Relaxed structures from a DFT study of these cases:
- tetrakis(dimethylamido)hafnium adsorbed on a full inhibitor layer of pyridine (bound by pyridine → C5H4N* + ½ H2; 4.6 per nm²) on bare Mo(110)
- the reaction Hf(NMe2)4 → C8H23HfN4* + H* (by C-H scission; Hf(NMe2)4 = tetrakis(dimethylamido)hafnium) at a full inhibitor layer of pyridine (bound by pyridine → C5H4N* + ½ H2; 4.6 per nm²) on bare Mo(110)
- the reaction [C5H4N]* + Hf(NMe2)4 → NMe2* + [C5H4N]Hf(NMe2)3* (Hf(NMe2)4 = tetrakis(dimethylamido)hafnium) at a full inhibitor layer of pyridine (bound by pyridine → C5H4N* + ½ H2; 4.6 per nm²) on bare Mo(110)
- the reaction Hf(NMe2)4 → Hf(NMe2)3* + NMe2* (Hf(NMe2)4 = tetrakis(dimethylamido)hafnium) at a full inhibitor layer of pyridine (bound by pyridine → C5H4N* + ½ H2; 4.6 per nm²) on bare Mo(110)
- tetrakis(dimethylamido)hafnium adsorbed on a full inhibitor layer of pyridine (bound by pyridine → C5H4N* + ½ H2; 4.6 per nm²), less one molecule per cell, on bare Mo(110)
- the reaction Hf(NMe2)4 → C8H23HfN4* + H* (by C-H scission; Hf(NMe2)4 = tetrakis(dimethylamido)hafnium) at a full inhibitor layer of pyridine (bound by pyridine → C5H4N* + ½ H2; 4.6 per nm²), less one molecule per cell, on bare Mo(110)
- the reaction [C5H4N]* + Hf(NMe2)4 → NMe2* + [C5H4N]Hf(NMe2)3* (Hf(NMe2)4 = tetrakis(dimethylamido)hafnium) at a full inhibitor layer of pyridine (bound by pyridine → C5H4N* + ½ H2; 4.6 per nm²), less one molecule per cell, on bare Mo(110)
- the reaction Hf(NMe2)4 → Hf(NMe2)3* + NMe2* (Hf(NMe2)4 = tetrakis(dimethylamido)hafnium) at a full inhibitor layer of pyridine (bound by pyridine → C5H4N* + ½ H2; 4.6 per nm²), less one molecule per cell, on bare Mo(110)

They can include metastable forms and reference structures, such as a clean host or a free molecule. Learned potentials proposed many of the starting structures, and made any amorphous part.

A slab (C38H48HfMo88N10), relaxed in r2SCAN+rVV10 with the first 44 atoms held:
185
Lattice="12.9631 0 0 -6.1003 11.8623 0 0 0 30" pbc="T T F"
Mo 6.482 0 6
Mo 9.15 0.539 6
Mo 11.819 1.078 6
Mo 1.525 1.618 6
Mo 4.194 2.157 6
Mo 6.863 2.696 6
Mo 9.532 3.235 6
Mo -0.762 3.774 6
Mo 1.906 4.314 6
Mo 4.575 4.853 6
Mo 7.244 5.392 6
Mo -3.05 5.931 6
Mo -0.381 6.47 6
Mo 2.288 7.01 6
Mo 4.957 7.549 6
Mo 7.625 8.088 6
Mo -2.669 8.627 6
Mo 0 9.166 6
Mo 2.669 9.706 6
Mo 5.338 10.245 6
Mo -4.957 10.784 6
Mo -2.288 11.323 6
Mo 0 0 8.223
Mo 2.669 0.539 8.223
Mo 5.338 1.078 8.223
Mo 8.007 1.618 8.223
Mo 10.676 2.157 8.223
Mo 0.381 2.696 8.223
Mo 3.05 3.235 8.223
Mo 5.719 3.774 8.223
Mo 8.388 4.314 8.223
Mo -1.906 4.853 8.223
Mo 0.763 5.392 8.223
Mo 3.431 5.931 8.223
Mo 6.1 6.47 8.223
Mo 8.769 7.01 8.223
Mo -1.525 7.549 8.223
Mo 1.144 8.088 8.223
Mo 3.813 8.627 8.223
Mo 6.482 9.166 8.223
Mo -3.813 9.706 8.223
Mo -1.144 10.245 8.223
Mo 1.525 10.784 8.223
Mo 4.194 11.323 8.223
Mo 6.445 0.017 10.42
Mo 1.536 1.601 10.448
Mo 4.171 2.174 10.442
Mo 6.873 2.686 10.443
Mo 4.577 4.851 10.449
Mo 4.973 7.53 10.441
Mo 7.611 8.104 10.446
Mo -2.648 8.617 10.449
Mo 9.142 0.526 10.484
Mo 11.807 1.091 10.458
Mo 9.541 3.249 10.48
Mo -0.754 3.763 10.456
Mo 1.899 4.317 10.466
Mo 7.249 5.386 10.472
Mo -3.06 5.948 10.452
Mo -0.383 6.471 10.495
Mo 2.276 7.024 10.455
Mo 0.011 9.184 10.49
Mo 2.668 9.688 10.462
Mo 5.338 10.254 10.471
Mo -4.954 10.781 10.453
Mo -2.292 11.317 10.47
Mo 2.647 0.554 12.608
Mo 5.321 1.066 12.591
Mo 8.015 1.623 12.62
Mo 10.698 2.148 12.632
Mo 0.389 2.703 12.602
Mo 3.089 3.208 12.615
Mo 5.743 3.776 12.623
Mo 8.381 4.291 12.618
Mo 0.78 5.418 12.65
Mo 3.404 5.879 12.594
Mo 6.069 6.487 12.613
Mo 8.762 7.011 12.605
Mo -1.531 7.564 12.641
Mo 3.803 8.666 12.577
Mo 6.497 9.154 12.631
Mo -3.803 9.712 12.619
Mo -1.114 10.211 12.635
Mo 4.233 11.335 12.649
Mo 6.836 11.843 12.628
Mo -1.898 4.854 12.69
Mo 1.163 7.998 12.716
Mo 1.541 10.83 12.688
C 6.889 0.553 14.231
C -1.184 3.258 14.247
C 4.074 4.376 14.232
C -2.653 6.45 14.238
C 7.53 10.293 14.236
N -0.135 4.226 14.291
N 5.121 5.349 14.272
N 9.28 5.461 14.272
C 2.797 10.061 14.251
N -4.413 11.29 14.263
N -0.205 11.391 14.269
N 2.483 8.674 14.375
C 3.474 10.695 15.34
H 3.596 11.773 15.306
H 2.912 0.657 15.425
H 7.989 4.312 15.438
H 2.798 6.916 15.445
C 3.016 7.979 15.437
H -1.473 10.217 15.441
C 7.259 1.141 15.485
H 8.004 1.932 15.459
H 10.519 2.011 15.47
C 11.307 2.758 15.5
H 2.782 3.166 15.465
C 3.589 3.893 15.49
C 0.351 4.63 15.521
C 8.774 5.06 15.494
H 1.149 5.363 15.474
C 5.6 5.767 15.503
H 6.387 6.514 15.455
C -2.225 6.981 15.493
H -1.45 7.74 15.468
H 6.309 9.025 15.48
C 7.088 9.783 15.496
C -0.725 11.004 15.495
C -3.947 11.745 15.486
C 3.912 9.981 16.429
C 3.709 8.585 16.453
C 6.714 0.749 16.671
C -1.155 3.181 16.696
C -0.125 4.153 16.701
C 4.097 4.315 16.686
C 5.136 5.282 16.684
C 9.21 5.566 16.678
C -2.745 6.563 16.684
C 7.584 10.236 16.684
C -4.395 11.26 16.672
C -0.355 11.573 16.669
H 0.457 7.579 16.785
H 4.421 10.479 17.246
H 4.074 7.975 17.268
H 7.005 1.224 17.6
H 11.428 2.778 17.627
H 3.714 3.919 17.619
H 0.295 4.525 17.628
H 8.769 5.205 17.599
H 5.567 5.648 17.609
H -2.402 6.992 17.62
H -0.638 8.676 17.637
H 7.225 9.833 17.624
H -0.813 11.229 17.588
H -3.993 11.664 17.592
C 0.338 8.187 17.696
H 1.109 8.968 17.661
H 1.885 6.079 18.052
H -2.941 9.5 18.344
H 8.491 7.533 18.802
N 0.431 7.374 18.892
C 1.692 6.667 18.964
H -1.73 4.946 19.109
H 2.543 7.357 19.076
C -2.678 9.412 19.41
H -1.672 9.836 19.538
H 1.705 5.978 19.816
C 8.911 7.489 19.819
H -0.812 3.651 19.889
N -2.718 8.038 19.867
H -3.37 10.054 19.978
C -1.56 4.441 20.069
H 8.917 6.445 20.14
H 10.461 3.943 20.347
Hf -0.905 7.292 20.427
H 8.222 8.04 20.478
N -1.123 5.381 21.082
H 1.832 8.535 21.319
N -0.158 8.394 21.965
C 1.194 8.878 22.136
H 1.233 9.978 22.151
H -0.084 3.973 22.268
C -0.866 4.743 22.351
H -1.765 4.246 22.746
H -2.053 8.489 22.872
C -1.033 8.855 23.024
H -0.536 5.48 23.086
H 1.634 8.528 23.082
H -1.079 9.954 23.07
H -0.697 8.502 24.011

A slab (C38H48HfMo88N10), relaxed in r2SCAN+rVV10 with the first 44 atoms held:
185
Lattice="12.9631 0 0 -6.1003 11.8623 0 0 0 30" pbc="T T F"
Mo 6.482 0 6
Mo 9.15 0.539 6
Mo 11.819 1.078 6
Mo 1.525 1.618 6
Mo 4.194 2.157 6
Mo 6.863 2.696 6
Mo 9.532 3.235 6
Mo -0.762 3.774 6
Mo 1.906 4.314 6
Mo 4.575 4.853 6
Mo 7.244 5.392 6
Mo -3.05 5.931 6
Mo -0.381 6.47 6
Mo 2.288 7.01 6
Mo 4.957 7.549 6
Mo 7.625 8.088 6
Mo -2.669 8.627 6
Mo 0 9.166 6
Mo 2.669 9.706 6
Mo 5.338 10.245 6
Mo -4.957 10.784 6
Mo -2.288 11.323 6
Mo 0 0 8.223
Mo 2.669 0.539 8.223
Mo 5.338 1.078 8.223
Mo 8.007 1.618 8.223
Mo 10.676 2.157 8.223
Mo 0.381 2.696 8.223
Mo 3.05 3.235 8.223
Mo 5.719 3.774 8.223
Mo 8.388 4.314 8.223
Mo -1.906 4.853 8.223
Mo 0.763 5.392 8.223
Mo 3.431 5.931 8.223
Mo 6.1 6.47 8.223
Mo 8.769 7.01 8.223
Mo -1.525 7.549 8.223
Mo 1.144 8.088 8.223
Mo 3.813 8.627 8.223
Mo 6.482 9.166 8.223
Mo -3.813 9.706 8.223
Mo -1.144 10.245 8.223
Mo 1.525 10.784 8.223
Mo 4.194 11.323 8.223
Mo 6.445 0.017 10.418
Mo 1.538 1.6 10.446
Mo 4.172 2.174 10.441
Mo 6.875 2.685 10.439
Mo 4.577 4.851 10.449
Mo 4.973 7.531 10.44
Mo 7.61 8.104 10.445
Mo -2.648 8.617 10.45
Mo 9.14 0.525 10.483
Mo 11.807 1.09 10.456
Mo 9.542 3.249 10.481
Mo -0.753 3.763 10.455
Mo 1.9 4.318 10.464
Mo 7.248 5.385 10.471
Mo 9.902 5.947 10.453
Mo -0.384 6.469 10.495
Mo 2.278 7.024 10.456
Mo 0.011 9.184 10.489
Mo 2.666 9.688 10.461
Mo 5.336 10.254 10.47
Mo -4.954 10.781 10.451
Mo -2.291 11.317 10.469
Mo 2.645 0.551 12.607
Mo 5.321 1.07 12.586
Mo 8.015 1.623 12.619
Mo 10.697 2.148 12.632
Mo 0.393 2.701 12.594
Mo 3.091 3.21 12.617
Mo 5.743 3.773 12.619
Mo 8.385 4.291 12.618
Mo 0.78 5.417 12.649
Mo 3.41 5.876 12.595
Mo 6.069 6.487 12.609
Mo 8.763 7.011 12.603
Mo -1.531 7.564 12.639
Mo 3.802 8.668 12.577
Mo 6.498 9.154 12.631
Mo -3.805 9.712 12.619
Mo -1.113 10.212 12.635
Mo 4.231 11.335 12.645
Mo 6.836 11.843 12.623
Mo -1.893 4.851 12.696
Mo 1.162 7.996 12.711
Mo 1.54 10.829 12.69
C 6.88 0.563 14.229
C -1.164 3.229 14.247
C 4.089 4.363 14.235
C -2.651 6.452 14.238
C 7.523 10.292 14.237
N -0.148 4.233 14.288
N 5.122 5.352 14.266
N 9.287 5.457 14.27
C 2.792 10.051 14.251
N -4.43 11.299 14.263
N -0.203 11.392 14.269
N 2.479 8.664 14.371
H 3.571 11.762 15.32
H 2.873 0.687 15.424
H 7.997 4.303 15.431
H 6.384 6.535 15.435
H 2.789 6.901 15.437
C 2.999 7.967 15.439
H -1.467 10.215 15.444
C 3.452 10.683 15.352
C 7.228 1.173 15.479
H 10.609 1.919 15.473
H 7.966 1.971 15.451
C 11.365 2.698 15.5
H 2.837 3.126 15.482
C 3.632 3.866 15.499
C 0.334 4.647 15.517
C 8.783 5.049 15.491
H 1.101 5.413 15.468
C 5.608 5.776 15.492
C -2.221 6.975 15.495
H -1.447 7.737 15.474
H 6.293 9.032 15.482
C 7.067 9.796 15.498
C -0.729 11.011 15.495
C -3.985 11.774 15.486
C 3.874 9.968 16.446
C 3.676 8.571 16.465
C 6.674 0.791 16.664
C -1.102 3.132 16.695
C -0.111 4.144 16.698
C 4.148 4.294 16.689
C 5.168 5.28 16.678
C 9.223 5.548 16.676
C -2.735 6.547 16.685
C 7.542 10.271 16.686
C -4.444 11.3 16.673
C -0.378 11.6 16.666
H 0.467 7.617 16.815
H 4.03 7.96 17.285
H 4.369 10.467 17.271
H 6.95 1.284 17.588
H 11.511 2.7 17.626
H 3.782 3.89 17.626
H 0.303 4.526 17.622
H 8.783 5.182 17.596
H 5.605 5.652 17.597
H -2.39 6.972 17.621
H 7.171 9.88 17.627
H -0.842 11.262 17.584
H -4.055 11.721 17.592
C 0.325 8.195 17.742
H -0.65 8.686 17.672
H 1.096 8.978 17.748
H 1.869 6.091 18.058
H -2.95 9.517 18.322
H 8.463 7.555 18.72
N 0.389 7.344 18.914
C 1.651 6.64 18.989
H -1.73 4.929 19.054
H 2.499 7.325 19.152
C -2.714 9.422 19.394
H -1.707 9.835 19.549
H 1.644 5.913 19.809
C 8.846 7.507 19.751
N -2.782 8.047 19.848
H -0.818 3.647 19.86
H -3.412 10.069 19.948
C -1.584 4.423 20.018
H 8.835 6.462 20.07
H 10.437 3.909 20.263
Hf -0.987 7.287 20.426
H 8.139 8.061 20.386
N -1.196 5.366 21.048
H 1.705 7.822 21.667
N -0.298 8.361 22.01
H 1.488 9.479 22.246
H -0.193 3.956 22.264
C -0.979 4.724 22.323
C 1.11 8.449 22.336
H -2.157 9.136 22.598
H -1.889 4.223 22.685
H -0.797 10.253 22.821
C -1.102 9.196 22.876
H -0.679 5.46 23.07
H 1.308 8.118 23.367
H -1.014 8.891 23.929

A slab (C38H48HfMo88N10), relaxed in r2SCAN+rVV10 with the first 44 atoms held:
185
Lattice="12.9631 0 0 -6.1003 11.8623 0 0 0 30" pbc="T T F"
Mo 6.482 0 6
Mo 9.15 0.539 6
Mo 11.819 1.078 6
Mo 1.525 1.618 6
Mo 4.194 2.157 6
Mo 6.863 2.696 6
Mo 9.532 3.235 6
Mo -0.762 3.774 6
Mo 1.906 4.314 6
Mo 4.575 4.853 6
Mo 7.244 5.392 6
Mo -3.05 5.931 6
Mo -0.381 6.47 6
Mo 2.288 7.01 6
Mo 4.957 7.549 6
Mo 7.625 8.088 6
Mo -2.669 8.627 6
Mo 0 9.166 6
Mo 2.669 9.706 6
Mo 5.338 10.245 6
Mo -4.957 10.784 6
Mo -2.288 11.323 6
Mo 0 0 8.223
Mo 2.669 0.539 8.223
Mo 5.338 1.078 8.223
Mo 8.007 1.618 8.223
Mo 10.676 2.157 8.223
Mo 0.381 2.696 8.223
Mo 3.05 3.235 8.223
Mo 5.719 3.774 8.223
Mo 8.388 4.314 8.223
Mo -1.906 4.853 8.223
Mo 0.763 5.392 8.223
Mo 3.431 5.931 8.223
Mo 6.1 6.47 8.223
Mo 8.769 7.01 8.223
Mo -1.525 7.549 8.223
Mo 1.144 8.088 8.223
Mo 3.813 8.627 8.223
Mo 6.482 9.166 8.223
Mo -3.813 9.706 8.223
Mo -1.144 10.245 8.223
Mo 1.525 10.784 8.223
Mo 4.194 11.323 8.223
Mo 6.448 0.001 10.432
Mo 4.151 2.17 10.424
Mo 6.878 2.686 10.444
Mo -0.748 3.765 10.45
Mo 4.578 4.858 10.444
Mo 9.896 5.961 10.416
Mo 7.612 8.114 10.446
Mo -2.622 8.616 10.421
Mo 9.139 0.535 10.488
Mo 11.793 1.09 10.46
Mo 1.527 1.592 10.455
Mo 9.537 3.241 10.481
Mo 1.897 4.319 10.472
Mo 7.256 5.398 10.464
Mo -0.379 6.465 10.483
Mo 2.271 7.018 10.46
Mo 4.975 7.535 10.452
Mo 0.027 9.179 10.479
Mo 2.683 9.694 10.457
Mo 5.331 10.253 10.473
Mo -4.955 10.785 10.463
Mo -2.291 11.316 10.483
Mo 5.321 1.122 12.578
Mo 8.034 1.647 12.625
Mo 10.673 2.138 12.627
Mo 0.36 2.746 12.602
Mo 3.097 3.205 12.61
Mo 5.763 3.757 12.588
Mo 8.381 4.294 12.618
Mo -1.943 4.859 12.631
Mo 3.418 5.871 12.625
Mo 6.068 6.508 12.619
Mo 8.777 7.031 12.603
Mo -1.517 7.545 12.64
Mo 3.811 8.669 12.609
Mo -3.799 9.653 12.622
Mo 6.851 11.848 12.629
Mo 2.633 0.614 12.721
Mo 0.83 5.425 12.689
Mo 1.168 8.007 12.677
Mo 6.466 9.162 12.655
Mo -1.116 10.188 12.701
Mo 1.499 10.862 12.677
Mo 4.208 11.324 12.651
H -2.635 10.841 13.616
C -1.145 3.614 14.219
C 4.26 4.27 14.22
C -2.543 6.37 14.243
C 2.875 10.113 14.219
C -5.036 10.288 14.221
C 6.494 0.488 14.271
N 4.943 5.528 14.283
N 9.227 5.574 14.252
N 2.429 8.754 14.345
N 0.162 4.172 14.356
N 0.055 10.965 14.395
N -4.842 11.731 14.355
H 7.223 8.524 15.231
C 7.193 9.611 15.238
C 0.494 0.522 15.304
H 0.596 1.6 15.309
H 10.189 2.704 15.319
H 3.678 11.796 15.316
H 7.118 2.23 15.382
H 3.56 2.623 15.403
C 11.201 3.096 15.4
H 7.727 4.666 15.382
C 3.416 10.741 15.381
C 6.9 1.17 15.463
C 4.022 3.602 15.46
C 8.652 5.229 15.463
C 5.228 6.073 15.521
C -1.993 6.71 15.52
H 5.674 7.061 15.49
H -1.063 7.271 15.52
C 2.614 8.103 15.546
C 0.757 4.213 15.594
H 1.738 4.67 15.615
H 2.271 7.074 15.558
H -0.08 9.297 15.63
H -2.25 9.931 15.565
C 0.151 10.356 15.627
H 3.883 0.312 15.769
C -3.019 9.88 16.332
C 6.597 10.295 16.299
C 6.629 11.728 16.28
H -3.478 8.915 16.531
C -1.152 3.175 16.621
C 3.141 8.714 16.646
C 3.541 10.072 16.569
C 3.348 0.321 16.723
C 6.931 0.545 16.68
H 2.59 1.107 16.711
C 0.143 3.747 16.72
C 4.374 4.14 16.667
C 4.978 5.422 16.691
C 9.207 5.549 16.661
C -2.557 6.31 16.696
C 0.499 11.028 16.757
H 12.062 0.454 16.896
H 5.857 9.792 16.911
N -3.402 10.905 16.989
H 4.053 0.542 17.525
H 11.291 2.839 17.509
H 3.907 10.589 17.45
H 7.19 1.096 17.578
H 4.202 3.593 17.587
H 8.727 5.212 17.571
H 5.238 5.898 17.627
H -2.087 6.552 17.642
H 3.228 8.152 17.569
H 0.647 3.841 17.674
H 0.544 10.493 17.698
H 7.33 6.964 17.883
H 6.063 8.186 18.005
C 6.889 7.721 18.546
Hf -5.135 10.658 18.486
H 10.845 1.026 18.927
H -0.405 1.494 18.911
N 7.874 8.694 18.977
H -2.013 10.625 19.002
C 11.819 0.865 19.419
H -3.62 7.222 19.351
H 6.455 7.193 19.411
N 6.116 11.34 19.394
H 4.318 0.313 19.833
H 4.162 10.615 19.792
C -2.344 11.227 19.849
N -3.777 11.445 19.829
C -4.117 8.067 19.851
H 5.483 9.482 20.147
H -3.352 8.779 20.157
C 5.195 10.534 20.169
H 11.721 1.241 20.449
H 8.369 7.669 20.759
H -2.04 10.703 20.769
C 1.952 0.333 21.017
H 2.441 1.32 21.037
H 0.875 0.482 21.065
H 5.172 10.852 21.223
H -3.838 11.669 21.932

A slab (C38H48HfMo88N10), relaxed in r2SCAN+rVV10 with the first 44 atoms held:
185
Lattice="12.9631 0 0 -6.1003 11.8623 0 0 0 30" pbc="T T F"
Mo 6.482 0 6
Mo 9.15 0.539 6
Mo 11.819 1.078 6
Mo 1.525 1.618 6
Mo 4.194 2.157 6
Mo 6.863 2.696 6
Mo 9.532 3.235 6
Mo -0.762 3.774 6
Mo 1.906 4.314 6
Mo 4.575 4.853 6
Mo 7.244 5.392 6
Mo -3.05 5.931 6
Mo -0.381 6.47 6
Mo 2.288 7.01 6
Mo 4.957 7.549 6
Mo 7.625 8.088 6
Mo -2.669 8.627 6
Mo 0 9.166 6
Mo 2.669 9.706 6
Mo 5.338 10.245 6
Mo -4.957 10.784 6
Mo -2.288 11.323 6
Mo 0 0 8.223
Mo 2.669 0.539 8.223
Mo 5.338 1.078 8.223
Mo 8.007 1.618 8.223
Mo 10.676 2.157 8.223
Mo 0.381 2.696 8.223
Mo 3.05 3.235 8.223
Mo 5.719 3.774 8.223
Mo 8.388 4.314 8.223
Mo -1.906 4.853 8.223
Mo 0.763 5.392 8.223
Mo 3.431 5.931 8.223
Mo 6.1 6.47 8.223
Mo 8.769 7.01 8.223
Mo -1.525 7.549 8.223
Mo 1.144 8.088 8.223
Mo 3.813 8.627 8.223
Mo 6.482 9.166 8.223
Mo -3.813 9.706 8.223
Mo -1.144 10.245 8.223
Mo 1.525 10.784 8.223
Mo 4.194 11.323 8.223
Mo 6.446 0.003 10.429
Mo 4.153 2.164 10.429
Mo 6.87 2.684 10.444
Mo 4.572 4.857 10.444
Mo -3.064 5.962 10.421
Mo 4.978 7.538 10.447
Mo 7.617 8.118 10.447
Mo -2.626 8.613 10.412
Mo 9.137 0.535 10.484
Mo 11.79 1.09 10.462
Mo 1.522 1.594 10.451
Mo 9.537 3.241 10.478
Mo -0.748 3.769 10.454
Mo 1.9 4.308 10.465
Mo 7.253 5.397 10.464
Mo -0.377 6.46 10.488
Mo 2.275 7.025 10.459
Mo 0.019 9.182 10.487
Mo 2.683 9.693 10.451
Mo 5.334 10.254 10.473
Mo -4.954 10.788 10.454
Mo -2.293 11.312 10.478
Mo 5.304 1.092 12.588
Mo 8.02 1.636 12.62
Mo 10.667 2.13 12.622
Mo 0.349 2.75 12.608
Mo 3.083 3.203 12.608
Mo 5.757 3.755 12.586
Mo 8.37 4.29 12.609
Mo -1.965 4.842 12.64
Mo 3.429 5.879 12.606
Mo 6.069 6.499 12.611
Mo 8.788 7.031 12.601
Mo 3.819 8.663 12.608
Mo 6.472 9.161 12.648
Mo -3.779 9.665 12.601
Mo 6.865 11.852 12.631
Mo 2.652 0.602 12.682
Mo 0.811 5.411 12.701
Mo -1.526 7.547 12.671
Mo 1.184 8.02 12.696
Mo -1.14 10.205 12.676
Mo 1.504 10.848 12.673
Mo 4.211 11.315 12.65
H 0.145 6.953 13.83
C -1.169 3.577 14.224
C 4.213 4.284 14.211
N 9.226 5.554 14.247
C 2.883 10.124 14.226
C -4.994 10.281 14.214
C 6.553 0.505 14.253
N 4.989 5.481 14.273
C -2.567 6.382 14.279
N -4.78 11.715 14.327
N 0.131 4.154 14.366
N 2.459 8.762 14.355
N 0.049 10.993 14.369
H 7.217 8.54 15.231
C 7.214 9.628 15.233
C 0.594 0.531 15.289
H 0.73 1.606 15.291
H 10.18 2.636 15.318
H 7.727 4.571 15.312
H 3.682 11.815 15.314
H 7.209 2.224 15.38
H 3.388 2.693 15.393
C 11.184 3.047 15.404
C 3.936 3.627 15.449
C 8.639 5.149 15.432
H -2.235 10.072 15.367
C 3.438 10.756 15.379
C 6.965 1.169 15.453
C 5.322 5.996 15.512
H 5.84 6.949 15.484
C 2.675 8.107 15.547
C 0.71 4.224 15.609
H 1.675 4.716 15.636
C -2.057 6.691 15.582
H 2.344 7.074 15.56
H -1.157 7.294 15.632
H -0.114 9.319 15.594
C 0.143 10.372 15.599
H 3.837 0.435 15.688
C -2.95 9.951 16.179
H -3.378 8.965 16.34
C 6.645 10.33 16.293
C 6.727 11.76 16.281
C -1.175 3.135 16.627
C 3.217 8.72 16.64
C 3.592 10.084 16.562
C 3.413 0.363 16.695
C 6.989 0.533 16.664
C 0.102 3.745 16.733
C 4.342 4.125 16.656
C 5.04 5.358 16.682
C 9.164 5.433 16.652
C -2.627 6.227 16.732
C 0.529 11.022 16.729
H 2.673 1.151 16.842
H 12.187 0.504 16.908
H 5.913 9.848 16.931
N -3.319 10.929 16.914
H 4.212 0.505 17.424
H 3.962 10.604 17.44
H 11.276 2.781 17.512
H 8.678 5.047 17.539
H 7.268 1.069 17.565
H 4.136 3.587 17.574
H 5.35 5.805 17.616
H 3.329 8.155 17.558
H 0.595 3.861 17.69
H -2.182 6.455 17.694
H 0.577 10.474 17.661
H 6.21 8.161 17.849
H 7.441 6.9 17.886
Hf -5.007 10.639 18.445
C 6.979 7.703 18.473
H -0.241 1.503 18.93
N 7.964 8.668 18.922
H -1.899 10.539 18.892
H 11.007 1.05 19.004
H 6.469 7.235 19.331
H -3.595 7.168 19.421
N 6.276 11.344 19.394
C 11.998 0.873 19.456
H 4.488 0.207 19.743
H 4.317 10.645 19.806
C -2.192 11.132 19.759
N -3.621 11.377 19.783
C -4.093 8.041 19.867
H 5.621 9.478 20.107
H -3.328 8.741 20.197
C 5.353 10.534 20.164
H 11.941 1.234 20.495
H -1.873 10.585 20.66
H 8.33 7.682 20.757
C 2.151 0.245 20.995
H 2.659 1.222 21.027
H 1.078 0.412 21.071
H 5.353 10.823 21.227
H -3.628 11.555 21.892

A slab (C30H24Mo88N6), relaxed in r2SCAN+rVV10 with the first 44 atoms held:
148
Lattice="12.9631 0 0 -6.1003 11.8623 0 0 0 25" pbc="T T F"
Mo 6.482 0 6
Mo 9.15 0.539 6
Mo 11.819 1.078 6
Mo 1.525 1.618 6
Mo 4.194 2.157 6
Mo 6.863 2.696 6
Mo 9.532 3.235 6
Mo -0.762 3.774 6
Mo 1.906 4.314 6
Mo 4.575 4.853 6
Mo 7.244 5.392 6
Mo -3.05 5.931 6
Mo -0.381 6.47 6
Mo 2.288 7.01 6
Mo 4.957 7.549 6
Mo 7.625 8.088 6
Mo -2.669 8.627 6
Mo 0 9.166 6
Mo 2.669 9.706 6
Mo 5.338 10.245 6
Mo -4.957 10.784 6
Mo -2.288 11.323 6
Mo 0 0 8.223
Mo 2.669 0.539 8.223
Mo 5.338 1.078 8.223
Mo 8.007 1.618 8.223
Mo 10.676 2.157 8.223
Mo 0.381 2.696 8.223
Mo 3.05 3.235 8.223
Mo 5.719 3.774 8.223
Mo 8.388 4.314 8.223
Mo -1.906 4.853 8.223
Mo 0.763 5.392 8.223
Mo 3.431 5.931 8.223
Mo 6.1 6.47 8.223
Mo 8.769 7.01 8.223
Mo -1.525 7.549 8.223
Mo 1.144 8.088 8.223
Mo 3.813 8.627 8.223
Mo 6.482 9.166 8.223
Mo -3.813 9.706 8.223
Mo -1.144 10.245 8.223
Mo 1.525 10.784 8.223
Mo 4.194 11.323 8.223
Mo 6.445 0.011 10.424
Mo 4.173 2.165 10.437
Mo 6.883 2.69 10.442
Mo 4.577 4.854 10.449
Mo 9.894 5.961 10.416
Mo 7.606 8.116 10.45
Mo -2.629 8.613 10.418
Mo 9.143 0.527 10.494
Mo 11.797 1.089 10.46
Mo 1.531 1.596 10.456
Mo 9.54 3.249 10.477
Mo -0.747 3.767 10.458
Mo 1.904 4.312 10.475
Mo 7.253 5.397 10.465
Mo -0.381 6.462 10.492
Mo 2.268 7.015 10.462
Mo 4.971 7.527 10.451
Mo 0.012 9.177 10.485
Mo 2.669 9.683 10.463
Mo 5.335 10.25 10.479
Mo -4.952 10.795 10.451
Mo -2.287 11.311 10.469
Mo 5.326 1.058 12.582
Mo 8.016 1.616 12.626
Mo 10.69 2.122 12.635
Mo 0.363 2.757 12.605
Mo 3.113 3.205 12.622
Mo 5.762 3.763 12.59
Mo 8.392 4.294 12.623
Mo 3.416 5.866 12.626
Mo 6.074 6.492 12.615
Mo 8.768 7.027 12.589
Mo -1.521 7.534 12.638
Mo 3.809 8.667 12.6
Mo 6.475 9.149 12.63
Mo -3.786 9.68 12.598
Mo -1.135 10.215 12.639
Mo 6.858 11.831 12.637
Mo 2.643 0.595 12.653
Mo -1.935 4.849 12.651
Mo 0.836 5.425 12.704
Mo 1.157 8.018 12.701
Mo 1.555 10.825 12.681
Mo 4.247 11.339 12.658
C 6.875 0.501 14.234
C -1.119 3.631 14.24
C -2.601 6.399 14.241
C 2.846 10.076 14.245
C -5.006 10.311 14.247
C 4.263 4.227 14.252
N 4.924 5.499 14.275
N 9.226 5.537 14.266
N -0.3 11.431 14.278
N -4.712 11.709 14.343
N 0.19 4.172 14.378
N 2.404 8.729 14.38
H 10.257 2.618 15.307
H 3.822 11.713 15.282
C 11.267 3.012 15.393
H 7.761 4.591 15.412
H 5.684 7.062 15.42
H 7.302 8.596 15.383
C 7.459 9.669 15.425
H -1.738 10.452 15.432
C 3.518 10.67 15.359
C 1.199 0.501 15.536
C 7.252 1.111 15.475
H 1.451 1.555 15.526
H 8.06 1.837 15.451
H 3.694 2.563 15.496
C 4.126 3.559 15.508
C 8.622 5.249 15.478
C 5.274 6.06 15.487
C -2.148 6.912 15.499
H -1.271 7.554 15.488
C -0.918 11.161 15.49
C 0.805 4.157 15.607
H 1.777 4.634 15.639
H 2.23 7.057 15.6
C 2.622 8.068 15.566
C 3.726 9.978 16.524
C -1.046 2.987 16.598
C 3.251 8.65 16.629
C 7.292 10.351 16.603
C 6.625 0.823 16.651
C 0.226 3.6 16.71
C 4.553 4.111 16.686
C 5.126 5.407 16.672
C 9.066 5.751 16.66
C -2.769 6.611 16.676
C -5.359 11.733 16.657
C -0.536 11.743 16.656
H 4.228 10.451 17.358
H 11.449 2.533 17.464
H 3.376 8.08 17.541
H 6.955 9.831 17.492
H 0.626 0.44 17.57
H 6.926 1.315 17.569
H 4.463 3.559 17.615
H 8.544 5.489 17.571
H 5.447 5.892 17.586
H -2.404 7.018 17.611
H -1.063 11.492 17.568
H 0.752 3.637 17.656
